Relaxed point defects in TlSnCl5 (C2/m)

Each is one defect in a periodic cell, named by the atoms that it adds and removes. Nearby atoms may have rearranged, and its site needn't be the most stable one. Unless it was free, the lattice is the bulk crystal's, which may come from another functional.

Ga in place of one Sn atom (Cl40GaSn7Tl8, charge -1), loosely relaxed in r2SCAN+rVV10:
56
Lattice="-7.2724 0 -7.6367 2.4482 -10.2466 -7.6031 -2.4482 -10.2466 7.6031" pbc="T T T"
Tl -5.873 -12.807 -11.648
Tl -5.843 -7.712 -11.618
Cl -3.785 -10.261 -11.436
Cl -6.108 -15.312 -9.216
Cl -6.086 -5.17 -9.187
Cl -3.587 -12.95 -9.028
Cl -1.172 -10.255 -9.037
Cl -3.569 -7.544 -9.025
Cl -6.012 -10.239 -8.753
Cl -3.732 -15.373 -6.54
Cl -3.707 -5.117 -6.526
Cl 1.222 -10.25 -6.418
Cl -6.041 -18.229 -6.198
Sn -1.143 -15.397 -6.173
Cl -1.254 -13.002 -6.169
Cl -6.144 -12.636 -6.229
Sn -6.021 -10.249 -6.206
Cl -6.138 -7.86 -6.202
Cl -1.245 -7.505 -6.178
Sn -1.116 -5.115 -6.165
Cl -6.052 -2.286 -6.217
Ga -5.862 -0.013 -6.15
Cl -3.635 -10.255 -6.09
Tl -3.7 -18.256 -3.888
Cl -0.919 -10.23 -3.858
Cl -5.749 -5.063 -3.862
Tl -3.714 -2.267 -3.894
Cl -5.737 -15.423 -3.849
Cl -1.584 -15.422 -3.796
Tl -3.652 -12.723 -3.825
Cl -6.426 -10.26 -3.818
Tl -3.63 -7.768 -3.831
Cl -1.558 -5.096 -3.788
Cl -3.71 -10.24 -1.6
Sn -6.156 -15.402 -1.463
Cl -6.038 -13.01 -1.466
Cl -1.202 -12.626 -1.474
Sn -1.323 -10.238 -1.471
Cl -6.063 -7.482 -1.492
Sn -6.176 -5.088 -1.477
Cl -1.174 -18.088 -1.367
Cl -1.207 -7.853 -1.448
Cl -1.164 -2.416 -1.378
Cl -3.569 -15.383 -1.105
Cl -8.437 -10.248 -1.099
Cl -3.591 -5.114 -1.113
Cl -1.33 -10.245 1.075
Cl -3.676 -12.974 1.398
Cl -3.72 -7.534 1.372
Cl -6.039 -10.265 1.469
Cl -1.207 -5.157 1.548
Cl -1.181 -15.373 1.557
Cl -3.375 -10.25 3.849
Tl -1.327 -12.886 3.92
Tl -1.337 -7.623 3.928
Sn -3.666 -10.252 6.3

Ga in place of one Sn atom (Cl40GaSn7Tl8, charge +1), loosely relaxed in r2SCAN+rVV10:
56
Lattice="-7.2724 0 -7.6367 2.4482 -10.2466 -7.6031 -2.4482 -10.2466 7.6031" pbc="T T T"
Ga -3.991 -10.265 -13.939
Cl -1.31 -10.225 -9.33
Sn -3.84 -15.361 -9.019
Cl -6.214 -15.346 -9.043
Cl -3.686 -12.967 -9.021
Cl -3.694 -7.485 -8.962
Sn -3.764 -5.097 -9.013
Cl -6.142 -5.009 -8.937
Cl -6.081 -10.201 -8.799
Cl -3.749 -15.37 -6.47
Cl 0.958 -10.288 -6.53
Cl -3.606 -4.963 -6.457
Cl -1.337 -12.939 -6.263
Cl -6.217 -12.618 -6.271
Sn -1.151 -15.319 -6.215
Sn -6.076 -10.225 -6.235
Cl -6.182 -7.831 -6.239
Cl -1.413 -7.638 -6.216
Sn -1.052 -5.306 -6.223
Cl -3.696 -10.249 -6.129
Cl -6.111 -1.98 -5.509
Cl -6.344 -18.633 -5.255
Tl -3.736 -12.665 -3.919
Cl -0.981 -10.163 -3.851
Cl -5.92 -15.393 -3.82
Cl -1.464 -15.27 -3.796
Tl -8.401 -12.99 -3.824
Cl -6.492 -10.226 -3.837
Tl -3.792 -7.792 -3.834
Cl -5.932 -5.122 -3.825
Cl -1.411 -5.143 -3.821
Tl 0.949 -12.999 -3.689
Tl -3.546 -17.779 -3.56
Tl 0.917 -7.416 -3.461
Tl -3.633 -2.693 -3.495
Cl -3.785 -10.206 -1.66
Cl -6.011 -12.963 -1.479
Cl -1.277 -12.596 -1.486
Sn -1.407 -10.205 -1.474
Cl -1.346 -7.808 -1.358
Cl -6.158 -7.5 -1.393
Cl -1.177 -2.365 -1.394
Cl -1.197 -18.104 -1.319
Cl -3.611 -15.445 -1.169
Cl -3.68 -5.136 -1.162
Cl -8.481 -10.212 -0.924
Cl -1.383 -10.216 1.06
Cl -3.215 -13.145 1.281
Cl -5.053 -11.362 1.369
Cl -3.698 -7.459 1.441
Cl -1.222 -5.023 1.432
Cl -1.137 -15.713 1.46
Cl -6.282 -9.734 1.547
Tl -1.237 -7.461 3.735
Cl -3.202 -10.19 3.832
Sn -3.826 -10.232 6.141

Ga in place of one Sn atom (Cl40GaSn7Tl8, charge +3), loosely relaxed in r2SCAN+rVV10:
56
Lattice="-7.2724 0 -7.6367 2.4482 -10.2466 -7.6031 -2.4482 -10.2466 7.6031" pbc="T T T"
Ga -4.509 -10.301 -13.75
Cl -4.522 -12.044 -12.335
Cl -5.978 -14.977 -9.57
Cl -1.373 -10.092 -9.486
Cl -3.789 -7.464 -8.994
Sn -3.89 -5.083 -9.045
Cl -3.3 -12.933 -8.852
Cl -6.262 -4.97 -8.917
Cl -5.907 -10.243 -8.724
Cl 0.586 -10.134 -6.636
Cl -3.635 -15.336 -6.464
Cl -3.608 -4.868 -6.536
Cl -6.108 -12.638 -6.256
Sn -5.918 -10.25 -6.156
Cl -6.087 -7.865 -6.178
Cl -1.443 -7.508 -6.232
Cl -1.197 -12.956 -6.024
Cl -3.543 -10.29 -6.01
Cl -6.474 -18.664 -5.228
Cl -1.368 -4.887 -3.986
Cl -6.088 -15.406 -3.874
Tl -3.666 -7.805 -3.882
Tl 0.298 -13.135 -3.831
Tl -3.989 -12.781 -3.829
Cl -0.546 -10.387 -3.811
Cl -6.377 -10.277 -3.768
Tl -8.41 -7.683 -3.816
Cl -5.522 -5.105 -3.84
Cl -1.494 -15.328 -3.728
Tl -3.609 -2.544 -3.691
Tl -3.712 -17.774 -3.578
Tl 0.903 -7.181 -3.626
Cl -3.497 -10.366 -1.72
Cl -6.121 -12.947 -1.552
Cl -0.995 -12.728 -1.576
Sn -6.028 -5.012 -1.505
Cl -1.083 -18.137 -1.45
Sn -1.152 -10.199 -1.422
Cl -1.201 -7.829 -1.439
Cl -1.448 -2.369 -1.374
Cl -3.708 -15.446 -1.316
Cl -6.219 -7.365 -1.329
Cl -3.425 -5.196 -1.032
Cl -8.659 -10.535 -0.621
Cl -3.16 -13.029 0.924
Cl -1.253 -10.276 1.05
Cl -1.13 -15.64 1.215
Sn -3.493 -15.421 1.21
Cl -5.132 -11.336 1.292
Sn -3.586 -5.232 1.43
Cl -3.589 -7.58 1.517
Cl -6.566 -9.99 1.844
Cl -1.204 -4.892 1.866
Tl -1.204 -13.041 3.694
Cl -3.133 -10.326 3.787
Sn -3.897 -10.241 6.041

Ga in place of one Sn atom (Cl40GaSn7Tl8, atomic moments summing to 0.8 μB), loosely relaxed in r2SCAN+rVV10:
56
Lattice="-7.2724 0 -7.6367 2.4482 -10.2466 -7.6031 -2.4482 -10.2466 7.6031" pbc="T T T"
Tl -5.955 -12.857 -11.614
Cl -3.861 -10.211 -11.47
Cl -6.095 -15.243 -9.276
Cl -1.091 -9.974 -9.337
Cl -6.029 -5.21 -9.234
Cl -3.526 -12.914 -9.092
Cl -3.477 -7.568 -9.131
Cl -5.995 -10.249 -8.773
Cl -3.812 -15.263 -6.565
Cl -3.712 -5.159 -6.559
Cl 1.237 -10.214 -6.474
Cl -6.015 -18.193 -6.195
Cl -6.137 -12.626 -6.219
Cl -3.588 -10.265 -6.156
Sn -5.974 -10.244 -6.224
Cl -6.072 -7.854 -6.237
Cl -1.235 -7.506 -6.174
Cl -6.072 -2.347 -6.166
Ga -5.967 -0.087 -6.184
Sn -1.254 -15.409 -6.102
Cl -1.251 -13.008 -6.136
Sn -1.127 -5.108 -6.139
Tl -4.13 -18.353 -4.103
Cl -5.617 -15.454 -3.866
Tl 1.165 -7.666 -3.906
Cl -5.717 -5.101 -3.872
Tl -3.691 -2.394 -3.857
Tl -3.615 -12.636 -3.818
Cl -0.945 -10.25 -3.848
Cl -6.326 -10.233 -3.818
Tl -3.657 -7.842 -3.808
Cl -1.584 -5.117 -3.764
Cl -1.713 -15.412 -3.743
Tl -8.442 -7.587 -3.744
Sn -6.096 -15.402 -1.479
Cl -6.031 -13.012 -1.492
Cl -3.695 -10.226 -1.509
Cl -6.107 -7.461 -1.452
Sn -6.164 -5.057 -1.491
Cl -1.19 -12.629 -1.443
Sn -1.306 -10.245 -1.44
Cl -1.183 -7.854 -1.441
Cl -1.255 -2.313 -1.406
Cl -0.935 -18.026 -1.294
Cl -3.541 -15.37 -1.069
Cl -8.341 -10.302 -1.021
Cl -3.608 -5.163 -1.047
Cl -1.285 -10.209 1.097
Cl -3.715 -12.967 1.436
Cl -4.004 -7.551 1.508
Cl -1.189 -15.358 1.609
Cl -6.097 -10.251 1.607
Cl -1.317 -5.275 1.594
Cl -3.171 -10.18 3.816
Tl -1.255 -12.872 3.88
Sn -3.573 -10.159 6.21

Ga in place of one Sn atom (Cl40GaSn7Tl8, charge +2, atomic moments summing to 0.8 μB), loosely relaxed in r2SCAN+rVV10:
56
Lattice="-7.2724 0 -7.6367 2.4482 -10.2466 -7.6031 -2.4482 -10.2466 7.6031" pbc="T T T"
Ga -4.305 -10.211 -13.844
Cl -4.128 -11.984 -12.581
Cl -1.366 -10.15 -9.439
Cl -6.103 -15.262 -9.25
Cl -3.511 -12.989 -8.952
Cl -3.769 -7.454 -8.99
Sn -3.854 -5.07 -9.046
Cl -6.228 -4.966 -8.944
Cl -5.936 -10.221 -8.738
Cl 0.723 -10.177 -6.595
Cl -3.688 -15.404 -6.477
Cl -3.628 -4.895 -6.512
Sn -1.135 -15.438 -6.193
Cl -6.097 -12.637 -6.246
Sn -5.94 -10.245 -6.175
Cl -6.082 -7.857 -6.175
Cl -1.437 -7.54 -6.223
Cl -1.258 -12.997 -6.124
Cl -3.564 -10.274 -6.025
Cl -6.429 -18.502 -5.388
Cl -6.036 -15.382 -3.865
Tl -8.456 -13.021 -3.94
Cl -1.384 -4.966 -3.927
Cl -1.488 -15.362 -3.758
Tl 0.539 -13.152 -3.768
Tl -3.858 -12.733 -3.848
Cl -6.395 -10.274 -3.784
Cl -0.722 -10.263 -3.81
Tl -3.707 -7.794 -3.806
Tl -8.441 -7.617 -3.847
Cl -5.719 -5.132 -3.829
Tl -3.671 -17.77 -3.566
Tl 0.901 -7.273 -3.579
Tl -3.65 -2.614 -3.607
Cl -3.583 -10.307 -1.661
Cl -6.082 -12.938 -1.533
Cl -1.059 -12.668 -1.49
Sn -6.16 -5.11 -1.457
Cl -1.149 -18.126 -1.421
Sn -1.217 -10.2 -1.435
Cl -1.219 -7.814 -1.363
Cl -6.132 -7.495 -1.377
Cl -1.357 -2.372 -1.37
Cl -3.685 -15.435 -1.268
Cl -3.539 -5.185 -1.092
Cl -8.587 -10.402 -0.768
Cl -3.225 -13.05 1.042
Cl -1.262 -10.261 1.07
Cl -1.155 -15.627 1.292
Sn -3.519 -15.451 1.268
Cl -5.141 -11.31 1.327
Cl -3.638 -7.559 1.474
Cl -6.462 -9.806 1.716
Cl -1.192 -5.01 1.66
Cl -3.17 -10.291 3.799
Sn -3.885 -10.244 6.074
